Relaxed structures from a DFT study of the bcc W(110) / 7 B atoms per nm² / bcc W(110) junction

They can include metastable forms and reference structures, such as a clean host or a free molecule. Learned potentials proposed many of the starting structures, and made any amorphous part.

One of the parted halves (B3W39), relaxed in r2SCAN with the first 16 atoms held:
42
Lattice="7.7624 0 0 2.5875 7.3185 0 0 0 34" pbc="T T F"
W 1.35 0.838 24.528
W 6.525 1.752 24.528
W 3.938 2.667 24.528
W 1.35 3.582 24.528
W 6.525 4.497 24.528
W 3.938 5.412 24.528
W 9.113 6.327 24.528
W 6.525 7.241 24.528
W 5.232 0.838 26.768
W 2.644 1.752 26.768
W 7.819 2.667 26.768
W 5.232 3.582 26.768
W 2.644 4.497 26.768
W 7.819 5.412 26.768
W 5.232 6.327 26.768
W 2.644 7.241 26.768
B 3.592 5.166 17.537
W 5.336 6.404 17.802
W 5.25 0.853 17.856
W 2.64 1.668 17.863
W 7.806 2.654 17.869
W 5.232 3.583 17.887
W 7.735 5.438 17.869
W 2.645 7.243 17.887
B 3.057 3.759 18.308
B 2.083 5.129 18.303
W 1.368 0.826 20.021
W 6.562 1.778 20.024
W 1.381 3.604 19.983
W 6.519 4.517 20.026
W 3.905 5.387 19.989
W 3.974 2.618 20.088
W 9.077 6.376 20.085
W 6.526 7.243 20.057
W 5.235 0.84 22.301
W 2.639 1.752 22.289
W 7.825 2.67 22.273
W 5.237 3.583 22.286
W 2.641 4.495 22.273
W 7.816 5.406 22.289
W 5.218 6.319 22.274
W 2.647 7.245 22.284

One of the parted halves (B4W39), relaxed in r2SCAN with the first 16 atoms held:
43
Lattice="7.7624 0 0 2.5875 7.3185 0 0 0 34" pbc="T T F"
W 1.35 0.838 24.528
W 6.525 1.752 24.528
W 3.938 2.667 24.528
W 1.35 3.582 24.528
W 6.525 4.497 24.528
W 3.938 5.412 24.528
W 9.113 6.327 24.528
W 6.525 7.241 24.528
W 5.232 0.838 26.768
W 2.644 1.752 26.768
W 7.819 2.667 26.768
W 5.232 3.582 26.768
W 2.644 4.497 26.768
W 7.819 5.412 26.768
W 5.232 6.327 26.768
W 2.644 7.241 26.768
B 6.901 4.722 17.479
B 3.561 5.185 17.48
W 9.112 4.953 17.71
W 7.742 2.63 17.822
W 5.131 3.538 17.843
W 5.33 6.368 17.843
W 2.719 7.276 17.823
W 5.256 0.852 17.857
W 2.617 1.737 17.858
B 3.031 3.833 18.416
B 7.432 6.075 18.414
W 1.335 0.835 20.014
W 6.54 1.755 20.015
W 6.55 4.511 19.966
W 3.914 5.397 19.967
W 3.967 2.634 20.101
W 1.399 3.559 20.064
W 9.065 6.35 20.064
W 6.497 7.275 20.101
W 5.233 0.84 22.307
W 2.642 1.75 22.307
W 7.818 2.664 22.279
W 5.248 3.59 22.268
W 2.648 4.503 22.281
W 7.815 5.405 22.28
W 5.215 6.318 22.268
W 2.645 7.244 22.28

One of the parted halves (B4W47), relaxed in r2SCAN with the first 16 atoms held:
51
Lattice="7.7624 0 0 2.5875 7.3185 0 0 0 34" pbc="T T F"
W 3.881 0 6.5
W 1.294 0.915 6.5
W 6.469 1.83 6.5
W 3.881 2.744 6.5
W 1.294 3.659 6.5
W 6.469 4.574 6.5
W 3.881 5.489 6.5
W 9.056 6.404 6.5
W 0 0 8.741
W 5.175 0.915 8.741
W 2.587 1.83 8.741
W 7.762 2.744 8.741
W 5.175 3.659 8.741
W 2.587 4.574 8.741
W 7.762 5.489 8.741
W 5.175 6.404 8.741
W 1.294 0.915 10.99
W 6.469 1.83 10.984
W 3.88 2.747 10.986
W 1.295 3.66 10.988
W 6.469 4.574 10.99
W 3.88 5.488 10.988
W 9.058 6.4 10.986
W 6.468 7.318 10.984
W 0.004 0 13.219
W 5.175 0.914 13.202
W 2.585 1.828 13.219
W 7.772 2.75 13.241
W 5.177 3.662 13.219
W 2.588 4.573 13.235
W 7.76 5.485 13.219
W 5.166 6.397 13.241
W 3.906 2.709 15.434
W 9.032 6.438 15.434
W 3.881 0 15.463
W 1.294 0.914 15.5
W 6.47 1.828 15.463
W 1.31 3.671 15.518
W 6.469 4.573 15.498
W 3.866 5.476 15.518
B 3.071 3.889 17.254
B 2.105 5.257 17.255
W 0.035 0 17.631
W 2.553 1.828 17.631
W 5.187 3.692 17.63
W 7.751 5.454 17.63
W 5.176 0.913 17.658
W 7.569 2.606 17.73
W 5.369 6.54 17.73
B 1.505 3.807 17.951
B 3.671 5.339 17.951

One of the parted halves (W32), relaxed in r2SCAN with the first 16 atoms held:
32
Lattice="7.7624 0 0 2.5875 7.3185 0 0 0 34" pbc="T T F"
W 1.35 0.838 24.528
W 6.525 1.752 24.528
W 3.938 2.667 24.528
W 1.35 3.582 24.528
W 6.525 4.497 24.528
W 3.938 5.412 24.528
W 9.113 6.327 24.528
W 6.525 7.241 24.528
W 5.232 0.838 26.768
W 2.644 1.752 26.768
W 7.819 2.667 26.768
W 5.232 3.582 26.768
W 2.644 4.497 26.768
W 7.819 5.412 26.768
W 5.232 6.327 26.768
W 2.644 7.241 26.768
W 1.35 0.838 20.115
W 6.525 1.753 20.114
W 3.938 2.668 20.114
W 1.351 3.582 20.115
W 6.525 4.497 20.115
W 3.938 5.412 20.115
W 9.113 6.327 20.115
W 6.525 7.241 20.114
W 5.232 0.838 22.275
W 2.644 1.753 22.275
W 7.819 2.668 22.275
W 5.232 3.582 22.275
W 2.644 4.497 22.275
W 7.819 5.412 22.275
W 5.232 6.327 22.275
W 2.644 7.242 22.275
